Relaxed structures from a DFT study of C on O's site in Ga2O3 (C2/m)

They can include metastable forms and reference structures, such as a clean host or a free molecule. Learned potentials proposed many of the starting structures, and made any amorphous part.

A periodic cell (CGa68O101, charge +4), relaxed in HSE06:
170
Lattice="-3.3664 -4.563 -11.2802 -1.3865 -12.168 5.6401 -10.8923 6.084 -5.6401" pbc="T T T"
Ga -13.551 1.509 -15.284
O -13.07 -4.583 -13.509
O -13.07 -1.523 -13.509
O -13.077 1.505 -13.509
Ga -10.168 -3 -12.97
Ga -10.193 0.073 -12.936
O -9.212 -1.47 -12.664
O -9.223 -4.542 -12.607
Ga -13.459 -6.093 -12.372
Ga -13.429 -3.029 -12.402
Ga -13.395 -0.023 -12.336
O -5.408 -4.556 -11.67
O -11.532 -3.021 -11.688
O -11.536 -6.092 -11.551
O -11.535 0.009 -11.631
O -13.573 -4.572 -11.003
O -13.598 -7.566 -10.887
O -7.453 -6.074 -10.911
O -7.485 -3.065 -10.919
O -13.575 -1.554 -10.916
Ga -11.685 -7.742 -10.419
Ga -11.699 -4.437 -10.385
Ga -11.723 -10.664 -10.226
Ga -5.553 -6.08 -10.229
Ga -5.585 -3.057 -10.249
Ga -11.711 -1.519 -10.211
Ga -11.708 1.458 -10.206
O -9.854 -7.571 -9.859
O -3.651 -6.087 -9.928
O -9.803 -1.54 -9.9
O -9.81 1.507 -9.908
O -9.87 -4.582 -9.819
Ga -8.801 -6.077 -9.691
Ga -8.819 -9.103 -9.609
Ga -8.815 -3.051 -9.618
Ga -8.822 -0.013 -9.613
O -12.039 -12.157 -9.076
O -12.057 -9.063 -9.094
O -5.911 -4.571 -9.065
O -12.038 -3.07 -9.07
O -5.949 -1.55 -9.087
O -5.938 -7.573 -9.044
O -12.066 -0.038 -9.045
O -12.071 2.951 -9.008
O -12.265 -5.812 -8.78
C -13.168 -5.553 -7.909
O -8.364 -12.132 -7.831
O -8.348 -9.091 -7.84
O -8.629 -5.973 -7.824
O -8.368 -3.051 -7.831
O -8.351 -0.016 -7.841
Ga -5.475 -13.668 -7.266
Ga -5.49 -10.628 -7.304
Ga -11.594 -8.973 -7.308
Ga -5.421 -7.603 -7.287
Ga -10.701 -5.668 -7.318
Ga -5.329 -4.575 -7.327
Ga -11.485 -3.213 -7.289
Ga -5.512 -1.567 -7.32
Ga -11.59 -0.08 -7.275
Ga -11.576 2.986 -7.232
O -10.62 4.55 -7.063
O -4.482 -12.145 -7
O -10.632 -10.539 -7.023
O -4.461 -9.137 -6.978
O -10.567 -7.467 -6.993
O -4.401 -6.107 -7.006
O -4.433 -3.023 -6.991
O -10.607 -1.617 -6.981
O -10.606 1.455 -6.979
Ga -8.702 -13.668 -6.695
Ga -8.719 -10.621 -6.683
O -12.989 -5.902 -6.701
Ga -2.514 -3.1 -6.708
Ga -8.698 -1.504 -6.672
Ga -8.697 1.511 -6.689
Ga -8.663 -7.636 -6.633
Ga -8.407 -4.475 -6.596
O -6.832 -13.692 -6.004
O -6.808 -10.622 -5.989
O -12.939 -9.041 -5.996
O -6.796 -7.564 -6.01
O -6.656 -4.586 -5.993
O -6.804 -1.549 -5.983
O -6.812 1.525 -6.004
O -8.878 -12.153 -5.281
O -8.855 -9.104 -5.268
O -8.842 -6.027 -5.294
O -2.678 -4.556 -5.283
O -8.813 -3.074 -5.263
O -8.845 -0.019 -5.273
O -8.855 3.049 -5.294
O -2.67 -1.506 -5.181
Ga -7.025 -12.182 -4.592
Ga -6.974 -9.133 -4.581
Ga -6.886 -6.104 -4.563
Ga -6.962 0.006 -4.594
Ga -6.966 3.054 -4.606
Ga -13.092 -7.761 -4.454
Ga -6.902 -3.014 -4.536
O -11.177 -4.566 -4.433
O -5.053 -15.235 -4.299
O -5.105 -12.21 -4.3
Ga -4.153 -10.686 -4.297
O -11.195 -7.618 -4.314
O -11.183 -1.531 -4.266
O -5.023 -0.005 -4.309
O -5.043 -9.136 -4.224
O -4.987 -6.111 -4.247
O -5.008 -3.049 -4.246
O -11.195 1.524 -4.243
Ga -4.098 -13.72 -3.974
Ga -10.206 -9.146 -3.981
Ga -3.999 -7.63 -3.955
Ga -10.208 -6.094 -4.008
Ga -4.016 -4.576 -3.98
Ga -10.19 -3.051 -3.995
Ga -10.198 0.004 -3.993
Ga -10.19 3.042 -3.995
Ga -4.077 -1.524 -3.913
O -7.264 1.53 -3.453
O -7.328 -10.647 -3.444
O -7.278 -7.612 -3.43
O -7.251 -4.569 -3.449
O -7.271 -1.509 -3.404
O -3.35 -10.978 -2.533
O -3.715 -13.688 -2.171
O -9.749 -9.141 -2.214
O -3.585 -7.631 -2.165
O -9.77 -6.096 -2.241
O -3.59 -4.55 -2.196
O -9.753 -3.061 -2.212
O -3.578 -1.507 -2.171
O -3.596 1.535 -2.228
Ga -6.902 -10.628 -1.676
Ga -6.811 -7.622 -1.654
Ga -6.787 -4.581 -1.683
Ga -6.825 -1.505 -1.631
O -5.938 -12.171 -1.416
O -5.792 -9.17 -1.411
O -5.822 -6.104 -1.362
O -12.01 -4.558 -1.438
O -5.856 -3.035 -1.329
Ga -10.076 -7.622 -1.069
Ga -10.106 -4.601 -1.087
Ga -3.916 -6.048 -1.047
Ga -3.926 -3.041 -1.034
Ga -3.93 0.025 -1.043
Ga -3.968 -8.987 -0.884
Ga -4.207 -12.331 -0.847
O -2.065 -9.212 -0.402
O -8.175 -7.615 -0.382
O -8.184 -4.594 -0.428
O -2.05 -6.103 -0.343
O -2.046 -3.046 -0.328
O -4.096 -10.696 0.282
O -10.229 -6.071 0.335
O -4.096 -7.586 0.422
O -4.109 -4.54 0.376
Ga -2.208 -10.522 1.107
Ga -2.19 -7.53 1.082
Ga -2.218 -4.524 1.074
O -6.414 -9.106 1.322
O -6.449 -6.05 1.366
Ga -5.472 -10.632 1.653
Ga -5.48 -7.57 1.693
O -2.457 -12.154 2.076
O -2.562 -9.069 2.221
O -2.565 -6.044 2.214
Ga -2.097 -12.177 3.939

A periodic cell (CGa68O101), relaxed in HSE06:
170
Lattice="-3.3664 -4.563 -11.2802 -1.3865 -12.168 5.6401 -10.8923 6.084 -5.6401" pbc="T T T"
Ga -13.564 1.513 -15.262
O -13.102 -4.572 -13.5
O -13.138 -1.545 -13.519
O -13.109 1.521 -13.488
Ga -10.206 -3.051 -12.941
Ga -10.263 -0.056 -12.888
O -9.214 -4.564 -12.651
O -9.215 -1.529 -12.631
Ga -13.461 -0.022 -12.351
Ga -13.421 -6.09 -12.33
Ga -13.435 -3.051 -12.334
O -11.556 -3.078 -11.654
O -11.644 -0.148 -11.704
O -11.543 -6.096 -11.642
O -5.411 -4.569 -11.65
O -13.584 -7.629 -10.9
O -7.462 -6.091 -10.912
O -13.6 -4.587 -10.922
O -7.456 -3.053 -10.915
O -13.628 -1.56 -10.922
C -9.771 1.521 -10.518
Ga -11.714 -10.651 -10.238
Ga -11.7 -7.614 -10.218
Ga -5.575 -6.091 -10.236
Ga -11.708 -4.576 -10.235
Ga -5.566 -3.052 -10.242
Ga -11.724 -1.541 -10.241
Ga -11.728 1.523 -10.218
O -9.791 -7.612 -9.904
O -3.664 -6.089 -9.917
O -9.795 -4.582 -9.906
O -9.81 -1.571 -9.908
Ga -8.857 0.012 -9.705
Ga -8.817 -9.137 -9.62
Ga -8.802 -6.094 -9.613
Ga -8.805 -3.06 -9.619
O -5.91 -7.618 -9.074
O -12.04 -6.099 -9.065
O -5.909 -4.571 -9.079
O -12.064 -3.062 -9.076
O -5.883 -1.536 -9.076
O -12.081 -0.024 -9.076
O -12.082 3.068 -9.075
O -11.993 -12.143 -9.032
O -11.983 -9.16 -9.022
O -8.389 0 -7.907
O -8.457 -12.125 -7.825
O -8.454 -9.171 -7.821
O -8.349 -6.094 -7.836
O -8.341 -3.053 -7.844
Ga -5.41 -10.663 -7.31
Ga -5.435 -7.611 -7.303
Ga -11.59 -6.073 -7.286
Ga -5.461 -4.564 -7.304
Ga -11.594 -3.042 -7.305
Ga -5.449 -1.517 -7.298
Ga -11.6 -0.008 -7.31
Ga -11.603 3.053 -7.311
Ga -11.648 -9.068 -7.238
O -10.599 1.523 -7.104
O -4.437 -12.188 -7.019
O -4.451 -9.134 -7.024
O -10.598 -7.596 -6.981
O -4.466 -6.08 -7.015
O -10.598 -4.557 -7.007
O -4.475 -3.045 -7.004
O -10.608 -1.523 -7.009
O -10.606 4.566 -7.006
Ga -8.676 -13.689 -6.675
Ga -8.673 -7.605 -6.666
Ga -8.686 -4.563 -6.677
Ga -2.574 -3.023 -6.702
Ga -8.689 -1.513 -6.721
Ga -8.682 1.519 -6.741
Ga -8.586 -10.648 -6.603
O -10.813 -10.647 -6.415
O -13.032 -8.973 -6.059
O -6.775 -13.71 -6.021
O -6.742 -10.652 -6.007
O -6.772 -7.59 -6.011
O -12.946 -6.047 -6.008
O -6.793 -4.558 -6
O -6.805 -1.509 -6.017
O -6.81 1.528 -6.026
O -8.773 -12.209 -5.288
O -8.771 -9.086 -5.284
O -8.839 -6.073 -5.267
O -2.69 -4.558 -5.275
O -8.845 -3.037 -5.277
O -2.745 -1.475 -5.275
O -8.853 0.01 -5.305
O -8.846 3.052 -5.291
Ga -6.935 -12.183 -4.577
Ga -6.933 -9.106 -4.571
Ga -13.114 -7.583 -4.598
Ga -6.945 -6.07 -4.593
Ga -6.961 -3.034 -4.596
Ga -6.971 0.009 -4.608
Ga -6.962 3.045 -4.597
O -5.042 -15.22 -4.282
O -5.033 -12.166 -4.29
O -5.034 -9.124 -4.267
O -11.197 -7.555 -4.261
O -5.031 -6.071 -4.266
O -11.183 -4.548 -4.262
O -5.046 -3.036 -4.268
O -11.182 -1.522 -4.269
O -5.064 0.014 -4.266
O -11.184 1.508 -4.32
Ga -10.244 -9.138 -4.061
Ga -4.064 -13.692 -3.995
Ga -4.047 -10.647 -3.984
Ga -4.053 -7.6 -3.976
Ga -10.189 -6.067 -3.972
Ga -4.041 -4.55 -3.982
Ga -10.185 -3.036 -3.978
Ga -4.071 -1.505 -3.978
Ga -10.188 -0.003 -3.997
Ga -10.207 3.031 -4.011
O -7.273 -10.644 -3.443
O -7.269 -7.585 -3.426
O -7.292 -4.554 -3.43
O -7.3 -1.511 -3.44
O -7.302 1.532 -3.439
O -9.774 -9.127 -2.262
O -3.64 -13.668 -2.223
O -3.609 -10.64 -2.206
O -3.611 -7.6 -2.196
O -9.718 -6.082 -2.195
O -3.603 -4.556 -2.199
O -9.72 -3.051 -2.201
O -3.609 -1.513 -2.203
O -3.606 1.532 -2.206
Ga -6.838 -10.638 -1.666
Ga -6.839 -4.556 -1.656
Ga -6.838 -1.519 -1.664
Ga -6.833 -7.595 -1.65
O -5.861 -12.159 -1.37
O -5.854 -9.119 -1.364
O -11.973 -4.575 -1.374
O -5.852 -3.038 -1.366
O -5.854 -6.074 -1.346
Ga -10.077 -7.619 -1.075
Ga -3.947 -12.159 -1.045
Ga -3.94 -9.124 -1.044
Ga -3.937 -6.079 -1.045
Ga -10.065 -4.569 -1.037
Ga -3.938 -3.035 -1.046
Ga -3.934 0.006 -1.046
O -2.046 -9.116 -0.365
O -8.188 -7.613 -0.358
O -2.046 -6.084 -0.366
O -2.046 -3.046 -0.366
O -8.174 -4.567 -0.341
O -4.105 -10.628 0.363
O -4.102 -7.599 0.374
O -10.224 -6.089 0.38
O -4.101 -4.567 0.374
Ga -2.207 -10.638 1.042
Ga -2.204 -7.606 1.041
Ga -2.209 -4.57 1.042
O -6.438 -9.125 1.369
O -6.446 -6.09 1.395
Ga -5.446 -10.644 1.657
Ga -5.452 -7.606 1.657
O -2.561 -12.148 2.206
O -2.552 -9.118 2.206
O -2.544 -6.089 2.207
Ga -2.086 -12.168 3.975
Ga -2.066 -9.14 3.973

A periodic cell (CGa68O101, charge -1, net moment 1 μB), relaxed in HSE06:
170
Lattice="-3.3664 -4.563 -11.2802 -1.3865 -12.168 5.6401 -10.8923 6.084 -5.6401" pbc="T T T"
Ga -13.553 -1.495 -15.256
Ga -13.557 1.533 -15.263
O -13.058 -4.528 -13.48
O -13.086 -1.506 -13.481
O -13.101 1.524 -13.487
Ga -10.211 -3.034 -12.935
Ga -10.205 0.007 -12.936
O -9.233 -4.56 -12.646
O -9.222 -1.514 -12.642
Ga -13.428 -6.084 -12.382
Ga -13.433 -3.04 -12.334
Ga -13.437 0.002 -12.325
O -5.415 -4.556 -11.654
O -11.555 -6.082 -11.642
O -11.545 -3.029 -11.629
O -11.549 0.007 -11.639
O -13.601 -7.606 -10.918
O -7.475 -6.067 -10.92
O -13.604 -4.564 -10.924
O -7.471 -3.04 -10.914
O -13.599 -1.52 -10.916
Ga -11.698 -10.64 -10.233
Ga -11.718 -7.599 -10.236
Ga -5.573 -6.079 -10.247
Ga -11.722 -4.56 -10.231
Ga -5.575 -3.041 -10.244
Ga -11.712 -1.524 -10.22
Ga -11.713 1.514 -10.228
O -9.804 -7.599 -9.902
O -3.656 -6.063 -9.911
O -9.804 -4.56 -9.907
O -9.798 -1.522 -9.907
O -9.796 1.511 -9.907
Ga -8.8 -9.115 -9.618
Ga -8.814 -6.079 -9.618
Ga -8.813 -3.043 -9.615
Ga -8.807 -0.007 -9.613
O -12.036 -12.158 -9.074
O -12.046 -9.122 -9.071
O -5.927 -7.585 -9.084
O -12.052 -6.081 -9.071
O -5.912 -4.56 -9.085
O -12.048 -3.042 -9.064
O -5.912 -1.524 -9.083
O -12.043 -0.002 -9.066
O -12.05 3.034 -9.073
O -8.363 -12.164 -7.835
O -8.377 -9.113 -7.834
O -8.355 -6.079 -7.843
O -8.349 -3.036 -7.846
O -8.345 -0.006 -7.844
Ga -5.463 -10.639 -7.324
Ga -11.591 -9.12 -7.296
Ga -5.452 -7.609 -7.315
Ga -11.595 -6.079 -7.294
Ga -5.45 -4.574 -7.311
Ga -11.601 -3.048 -7.276
Ga -5.465 -1.532 -7.306
Ga -11.599 0.011 -7.277
Ga -11.589 3.043 -7.296
O -4.468 -12.17 -7.058
O -10.606 -10.641 -7.002
O -4.461 -9.127 -7.018
O -10.608 -7.599 -7.001
O -4.457 -6.091 -7.022
O -10.597 -4.566 -7.008
O -4.467 -3.05 -7.024
O -10.611 -1.519 -7.004
O -10.592 1.528 -7.011
O -10.599 4.565 -7.012
Ga -8.693 -13.69 -6.687
Ga -8.689 -10.641 -6.684
Ga -8.692 -7.597 -6.68
Ga -8.683 -4.556 -6.68
Ga -2.553 -3.043 -6.688
Ga -8.692 -1.521 -6.664
Ga -8.677 1.515 -6.675
O -6.801 -13.692 -6.008
O -6.796 -10.648 -6.006
O -12.939 -9.133 -6.003
O -6.793 -7.614 -6.011
O -12.947 -6.116 -6.01
O -6.783 -4.589 -6.012
O -6.798 -1.524 -6.007
O -6.775 1.544 -6.006
O -8.852 -12.168 -5.272
O -8.848 -9.132 -5.267
O -8.844 -6.105 -5.27
O -2.715 -4.567 -5.281
O -8.818 -3.089 -5.287
O -2.722 -1.54 -5.28
O -8.814 0.048 -5.287
O -8.838 3.064 -5.271
Ga -6.962 -12.172 -4.601
Ga -6.956 -9.13 -4.6
Ga -13.101 -7.615 -4.597
Ga -6.953 -6.091 -4.602
Ga -6.97 -3.046 -4.593
Ga -6.962 0.011 -4.592
Ga -6.941 3.051 -4.596
O -5.047 -15.207 -4.276
O -5.049 -12.177 -4.301
O -5.043 -9.128 -4.281
O -11.185 -7.631 -4.263
O -5.04 -6.092 -4.282
O -11.196 -4.627 -4.254
O -5.055 -3.037 -4.292
C -11.262 -1.522 -4.319
O -5.05 0.005 -4.274
O -11.193 1.582 -4.258
Ga -4.055 -13.688 -3.99
Ga -4.063 -10.657 -4.006
Ga -10.191 -9.142 -3.971
Ga -4.053 -7.61 -3.985
Ga -10.191 -6.113 -3.972
Ga -4.073 -4.558 -4
Ga -10.23 -3.052 -3.994
Ga -4.069 -1.519 -3.987
Ga -10.227 0.008 -3.996
O -7.286 -10.65 -3.438
O -7.284 -7.611 -3.437
O -7.275 -4.576 -3.436
O -7.291 -1.517 -3.442
O -7.276 1.539 -3.434
O -3.607 -13.697 -2.212
O -3.632 -10.675 -2.232
O -9.728 -9.133 -2.198
O -3.601 -7.606 -2.211
O -9.723 -6.102 -2.197
O -3.634 -4.539 -2.23
O -9.694 -3.08 -2.197
O -3.62 -1.516 -2.211
O -3.631 1.515 -2.198
Ga -6.826 -10.65 -1.663
Ga -6.829 -7.606 -1.661
Ga -6.836 -4.563 -1.658
Ga -6.853 -1.515 -1.665
O -5.859 -12.184 -1.382
O -5.84 -9.126 -1.375
O -5.845 -6.085 -1.369
O -11.989 -4.566 -1.374
O -5.866 -3.033 -1.373
Ga -3.926 -9.147 -1.069
Ga -3.929 -6.065 -1.067
Ga -3.945 -12.178 -1.05
Ga -10.069 -7.611 -1.037
Ga -10.068 -4.568 -1.05
Ga -3.949 -3.035 -1.05
Ga -3.951 -0.001 -1.045
O -2.095 -9.236 -0.416
O -8.169 -7.601 -0.361
O -2.094 -5.971 -0.418
O -8.171 -4.573 -0.352
O -2.053 -3.008 -0.376
O -4.121 -10.686 0.346
O -4.12 -4.521 0.347
O -4.078 -7.602 0.363
O -10.229 -6.079 0.367
Ga -2.21 -10.656 1.038
Ga -2.208 -4.556 1.036
Ga -2.263 -7.606 1.116
O -6.413 -9.116 1.371
O -6.416 -6.079 1.377
Ga -5.436 -10.646 1.659
Ga -5.423 -7.598 1.663
O -2.562 -12.19 2.201
O -2.691 -9.199 2.23
O -2.691 -6.011 2.229
Ga -2.087 -12.169 3.969
Ga -2.097 -9.138 3.958

A periodic cell (CGa68O101, charge +4), relaxed in DD-r2SCAN (26.5% exact exchange):
170
Lattice="-3.3153 -4.5262 -11.2031 -1.3831 -12.0698 5.6015 -10.7797 6.0349 -5.6015" pbc="T T T"
Ga -13.396 1.496 -15.178
O -12.92 -4.545 -13.411
O -12.918 -1.511 -13.416
O -12.927 1.495 -13.416
Ga -10.059 -2.975 -12.881
Ga -10.082 0.072 -12.848
O -9.104 -1.458 -12.581
O -9.117 -4.506 -12.524
Ga -13.312 -6.043 -12.281
Ga -13.283 -3.003 -12.312
Ga -13.248 -0.021 -12.251
O -5.337 -4.519 -11.588
O -11.403 -2.996 -11.601
O -11.409 -6.041 -11.466
O -11.407 0.008 -11.548
O -13.432 -4.535 -10.92
O -7.402 -3.04 -10.851
O -13.457 -7.504 -10.813
O -7.369 -6.024 -10.844
O -13.434 -1.542 -10.845
Ga -11.563 -7.674 -10.338
Ga -11.575 -4.402 -10.308
Ga -11.6 -10.577 -10.157
Ga -5.489 -6.031 -10.162
Ga -5.521 -3.033 -10.182
Ga -11.588 -1.508 -10.141
Ga -11.585 1.449 -10.138
O -3.606 -6.038 -9.856
O -9.748 -7.507 -9.786
O -9.698 -1.527 -9.828
O -9.705 1.497 -9.837
O -9.762 -4.545 -9.749
Ga -8.695 -6.028 -9.623
Ga -8.711 -3.025 -9.552
Ga -8.718 -9.029 -9.543
Ga -8.72 -0.012 -9.546
O -11.921 -12.058 -9.013
O -11.939 -8.99 -9.029
O -5.88 -7.511 -8.982
O -5.854 -4.535 -9.002
O -11.918 -3.047 -9.002
O -5.892 -1.537 -9.028
O -11.948 -0.037 -8.985
O -11.951 2.929 -8.947
O -12.137 -5.777 -8.716
O -8.266 -12.034 -7.781
O -8.252 -9.018 -7.788
O -8.53 -5.925 -7.77
C -13.031 -5.512 -7.843
O -8.268 -3.023 -7.778
O -8.252 -0.014 -7.788
Ga -5.434 -10.544 -7.257
Ga -11.48 -8.901 -7.256
Ga -10.582 -5.621 -7.275
Ga -5.274 -4.536 -7.276
Ga -5.462 -1.553 -7.273
Ga -5.418 -13.557 -7.221
Ga -5.365 -7.542 -7.238
Ga -11.361 -3.189 -7.235
Ga -11.477 -0.08 -7.227
Ga -11.462 2.962 -7.184
O -4.429 -12.047 -6.953
O -10.52 -10.454 -6.977
O -4.349 -6.057 -6.962
O -10.509 4.514 -7.018
O -4.408 -9.064 -6.932
O -10.46 -7.405 -6.949
O -4.382 -2.995 -6.948
O -10.495 -1.602 -6.935
O -10.496 1.443 -6.935
Ga -8.61 -13.559 -6.651
Ga -2.482 -3.072 -6.66
Ga -8.626 -10.537 -6.638
Ga -8.571 -7.574 -6.589
O -12.849 -5.855 -6.639
Ga -8.321 -4.436 -6.551
Ga -8.605 -1.489 -6.625
Ga -8.606 1.501 -6.641
O -6.758 -13.581 -5.962
O -12.807 -8.971 -5.951
O -6.722 -7.502 -5.967
O -6.739 1.514 -5.958
O -6.734 -10.536 -5.946
O -6.584 -4.547 -5.948
O -6.731 -1.535 -5.938
O -8.792 -12.054 -5.251
O -8.754 -5.976 -5.261
O -2.65 -4.52 -5.251
O -8.769 3.025 -5.26
O -8.769 -9.028 -5.237
O -8.727 -3.049 -5.23
O -2.641 -1.496 -5.153
O -8.759 -0.018 -5.239
Ga -6.957 -12.083 -4.564
Ga -6.907 -9.056 -4.551
Ga -6.893 0.007 -4.562
Ga -6.897 3.03 -4.574
Ga -6.822 -6.052 -4.533
Ga -6.836 -2.989 -4.505
Ga -12.965 -7.696 -4.427
O -11.069 -4.529 -4.392
O -5.006 -15.114 -4.265
O -5.057 -12.111 -4.265
Ga -4.113 -10.597 -4.26
O -11.085 -7.554 -4.283
O -4.972 -0.004 -4.279
O -4.996 -9.057 -4.194
O -4.941 -6.06 -4.216
O -4.96 -3.025 -4.215
O -11.075 -1.519 -4.232
O -11.088 1.512 -4.209
Ga -10.1 -9.071 -3.953
Ga -10.1 -6.044 -3.978
Ga -3.971 -4.539 -3.952
Ga -10.084 -3.025 -3.963
Ga -10.094 0.003 -3.962
Ga -10.085 3.017 -3.966
Ga -4.054 -13.61 -3.948
Ga -3.955 -7.565 -3.929
Ga -4.03 -1.513 -3.889
O -7.267 -10.559 -3.424
O -7.218 -7.548 -3.407
O -7.19 -4.531 -3.423
O -7.208 -1.496 -3.38
O -7.201 1.518 -3.428
O -3.317 -10.884 -2.503
O -3.67 -13.573 -2.159
O -9.648 -9.066 -2.199
O -3.544 -7.569 -2.154
O -9.667 -6.046 -2.224
O -3.55 -4.514 -2.181
O -9.651 -3.034 -2.193
O -3.535 -1.494 -2.16
O -3.553 1.522 -2.216
Ga -6.847 -10.541 -1.668
Ga -6.73 -4.544 -1.669
Ga -6.753 -7.562 -1.644
Ga -6.77 -1.493 -1.618
O -5.888 -12.072 -1.412
O -5.737 -9.098 -1.407
O -5.767 -6.055 -1.355
O -11.895 -4.521 -1.429
O -5.801 -3.009 -1.322
Ga -9.981 -7.559 -1.06
Ga -10.009 -4.563 -1.076
Ga -3.88 -6.001 -1.039
Ga -3.889 -3.016 -1.029
Ga -3.893 0.024 -1.038
Ga -3.928 -8.919 -0.889
Ga -4.171 -12.229 -0.845
O -2.043 -9.136 -0.401
O -8.099 -7.552 -0.375
O -8.108 -4.555 -0.416
O -2.031 -6.052 -0.339
O -2.027 -3.021 -0.323
O -4.061 -10.611 0.274
O -10.139 -6.021 0.331
O -4.063 -7.526 0.41
O -4.078 -4.504 0.369
Ga -2.193 -10.441 1.093
Ga -2.176 -7.472 1.07
Ga -2.204 -4.489 1.065
O -6.36 -9.032 1.314
O -6.396 -6 1.358
Ga -5.419 -10.545 1.638
Ga -5.427 -7.508 1.678
O -2.449 -12.056 2.062
O -2.552 -8.998 2.202
O -2.557 -5.997 2.197
Ga -2.092 -12.078 3.909

A periodic cell (CGa68O101), relaxed in DD-r2SCAN (26.5% exact exchange):
170
Lattice="-3.3153 -4.5262 -11.2031 -1.3831 -12.0698 5.6015 -10.7797 6.0349 -5.6015" pbc="T T T"
Ga -13.408 1.501 -15.157
O -12.949 -4.534 -13.406
O -12.986 -1.533 -13.426
O -12.958 1.509 -13.396
Ga -10.093 -3.025 -12.851
Ga -10.143 -0.05 -12.798
O -9.105 -4.527 -12.566
O -9.106 -1.516 -12.544
Ga -13.314 -0.02 -12.266
Ga -13.275 -6.04 -12.243
Ga -13.288 -3.026 -12.248
O -11.414 -6.046 -11.557
O -5.339 -4.532 -11.566
O -11.426 -3.05 -11.569
O -11.512 -0.14 -11.62
O -13.485 -1.546 -10.851
O -13.441 -7.567 -10.828
O -7.377 -6.041 -10.841
O -13.456 -4.549 -10.849
O -7.371 -3.028 -10.843
C -9.659 1.51 -10.426
Ga -11.587 -10.565 -10.167
Ga -5.509 -6.041 -10.167
Ga -11.584 -4.538 -10.164
Ga -5.5 -3.027 -10.172
Ga -11.598 -1.527 -10.171
Ga -11.607 1.511 -10.154
Ga -11.576 -7.552 -10.147
O -9.685 -7.549 -9.832
O -3.617 -6.039 -9.847
O -9.689 -4.544 -9.834
O -9.704 -1.558 -9.835
Ga -8.713 -9.062 -9.553
Ga -8.701 -3.036 -9.551
Ga -8.746 0.007 -9.63
Ga -8.699 -6.043 -9.546
O -11.872 -12.044 -8.967
O -11.862 -9.086 -8.958
O -5.85 -7.556 -9.012
O -11.921 -6.049 -9.001
O -5.848 -4.534 -9.016
O -11.945 -3.036 -9.013
O -5.821 -1.523 -9.013
O -11.961 -0.021 -9.014
O -11.962 3.042 -9.014
O -8.36 -12.027 -7.77
O -8.357 -9.095 -7.767
O -8.25 -6.043 -7.783
O -8.242 -3.027 -7.789
O -8.284 -0.001 -7.846
Ga -5.358 -10.577 -7.258
Ga -5.378 -7.549 -7.253
Ga -5.405 -4.526 -7.254
Ga -11.479 -3.017 -7.254
Ga -11.484 -0.007 -7.261
Ga -11.487 3.028 -7.262
Ga -11.525 -8.999 -7.188
Ga -11.474 -6.024 -7.236
Ga -5.393 -1.504 -7.247
O -10.485 1.512 -7.058
O -4.385 -12.088 -6.972
O -4.398 -9.061 -6.978
O -4.413 -6.03 -6.97
O -10.486 -4.519 -6.961
O -4.422 -3.02 -6.959
O -10.495 -1.51 -6.963
O -10.493 4.529 -6.96
O -10.486 -7.534 -6.933
Ga -2.54 -2.998 -6.657
Ga -8.596 -1.501 -6.671
Ga -8.587 1.508 -6.689
Ga -8.582 -13.579 -6.628
Ga -8.51 -10.561 -6.554
Ga -8.58 -7.541 -6.62
Ga -8.593 -4.525 -6.63
O -10.687 -10.56 -6.38
O -6.7 -13.599 -5.976
O -6.674 -10.565 -5.962
O -12.897 -8.907 -6.013
O -6.698 -7.527 -5.966
O -12.813 -6 -5.962
O -6.719 -4.52 -5.954
O -6.73 -1.496 -5.969
O -6.734 1.517 -5.977
O -8.686 -12.114 -5.252
O -8.765 0.011 -5.269
O -8.757 3.028 -5.256
O -8.684 -9.007 -5.247
O -8.751 -6.022 -5.234
O -2.664 -4.521 -5.245
O -8.758 -3.01 -5.244
O -2.714 -1.464 -5.243
Ga -12.985 -7.522 -4.567
Ga -6.875 -6.021 -4.561
Ga -6.891 -3.008 -4.564
Ga -6.9 0.009 -4.575
Ga -6.891 3.021 -4.563
Ga -6.866 -12.083 -4.545
Ga -6.863 -9.032 -4.54
O -4.982 -12.066 -4.257
O -11.075 1.496 -4.286
O -4.991 -15.097 -4.25
O -4.983 -9.05 -4.234
O -11.087 -7.492 -4.226
O -4.981 -6.021 -4.234
O -11.074 -4.51 -4.229
O -4.995 -3.011 -4.235
O -11.074 -1.508 -4.236
O -5.012 0.014 -4.233
Ga -4.017 -13.581 -3.967
Ga -3.999 -10.56 -3.955
Ga -10.129 -9.058 -4.026
Ga -3.994 -4.513 -3.954
Ga -10.082 -0.002 -3.967
Ga -10.102 3.007 -3.982
Ga -4.005 -7.537 -3.947
Ga -10.082 -6.016 -3.942
Ga -10.079 -3.01 -3.949
Ga -4.022 -1.493 -3.949
O -7.208 -10.557 -3.417
O -7.203 -7.522 -3.402
O -7.227 -4.516 -3.406
O -7.235 -1.498 -3.415
O -7.236 1.52 -3.413
O -3.596 -13.557 -2.208
O -3.564 -10.554 -2.19
O -9.666 -9.05 -2.24
O -3.566 -7.538 -2.181
O -9.615 -6.031 -2.179
O -3.559 -4.52 -2.185
O -9.618 -3.025 -2.185
O -3.565 -1.501 -2.187
O -3.562 1.519 -2.191
Ga -6.777 -10.551 -1.653
Ga -6.777 -1.506 -1.652
Ga -6.773 -7.533 -1.638
Ga -6.779 -4.519 -1.644
O -5.803 -12.059 -1.362
O -5.796 -9.044 -1.356
O -11.856 -4.538 -1.367
O -5.794 -3.013 -1.359
O -5.796 -6.024 -1.339
Ga -9.979 -7.555 -1.063
Ga -3.908 -12.061 -1.037
Ga -3.901 -9.049 -1.036
Ga -3.898 -6.03 -1.037
Ga -9.968 -4.53 -1.029
Ga -3.899 -3.011 -1.038
Ga -3.895 0.005 -1.038
O -2.025 -9.042 -0.358
O -2.025 -6.033 -0.36
O -2.025 -3.021 -0.36
O -8.108 -7.55 -0.35
O -8.096 -4.529 -0.335
O -4.071 -10.542 0.358
O -4.067 -7.537 0.368
O -10.133 -6.04 0.374
O -4.067 -4.529 0.368
Ga -2.192 -10.552 1.036
Ga -2.188 -7.544 1.035
Ga -2.194 -4.533 1.034
O -6.382 -9.052 1.364
O -6.389 -6.04 1.388
Ga -5.394 -10.558 1.648
Ga -5.399 -7.545 1.648
O -2.55 -12.05 2.192
O -2.542 -9.044 2.193
O -2.536 -6.04 2.194
Ga -2.08 -12.069 3.948
Ga -2.059 -9.066 3.946
